Relaxed surfaces of Nb3Ge (Pm-3n)

Miller indices refer to the conventional cell with roughly a = 5.2 Å. A slab's termination, or an adsorbate's site, needn't be the most stable one. Unless it was free, the lattice is the bulk crystal's, which may come from another functional.

A (310) slab (14 Ge and 42 Nb atoms, net moment 1.3 μB), relaxed in r2SCAN with the first 22 atoms held:
56
Lattice="5.147 0 0 0 16.2761 0 0 0 26.1733" pbc="T T F"
Nb 0 3.662 11.052
Nb 2.573 7.731 11.052
Nb 1.287 10.579 11.459
Nb 3.86 10.579 11.459
Nb 0 1.221 11.866
Nb 2.573 13.428 11.866
Ge 2.573 0 12.273
Ge 0 8.138 12.273
Nb 2.573 2.848 12.68
Nb 0 15.055 12.68
Nb 1.287 5.697 13.087
Nb 3.86 5.697 13.087
Nb 2.573 8.545 13.494
Nb 0 12.614 13.494
Ge 0 3.255 13.9
Ge 2.573 11.393 13.9
Nb 0 10.173 14.307
Nb 2.573 14.242 14.307
Nb 1.287 0.814 14.714
Nb 3.86 0.814 14.714
Nb 2.573 3.662 15.121
Nb 0 7.731 15.121
Ge 2.573 14.523 7.582
Nb 2.573 0.934 7.919
Nb 0 13.599 8.024
Nb 1.365 4.03 8.389
Nb 3.782 4.03 8.389
Nb 2.573 6.725 8.679
Nb 0 11.088 8.722
Ge 2.573 9.73 9.038
Ge 0 1.619 9.064
Nb 2.573 12.502 9.313
Nb 0 8.597 9.513
Nb 1.28 15.473 9.853
Nb 3.867 15.473 9.853
Nb 2.573 2.048 10.165
Nb 0 6.133 10.184
Ge 2.573 4.907 10.742
Ge 0 13.004 10.703
Ge 0 14.651 15.411
Ge 2.573 6.478 15.472
Nb 0 5.25 15.861
Nb 2.573 9.354 15.995
Nb 1.287 12.231 16.334
Nb 3.86 12.231 16.334
Nb 0 2.829 16.778
Nb 2.573 15.076 16.883
Ge 2.573 1.677 17.066
Ge 0 9.758 17.12
Nb 0 0.211 17.446
Nb 2.573 4.66 17.647
Nb 1.336 7.331 17.822
Nb 3.811 7.331 17.822
Nb 0 14.173 18.044
Nb 2.573 10.276 18.266
Ge 0 5.009 18.538
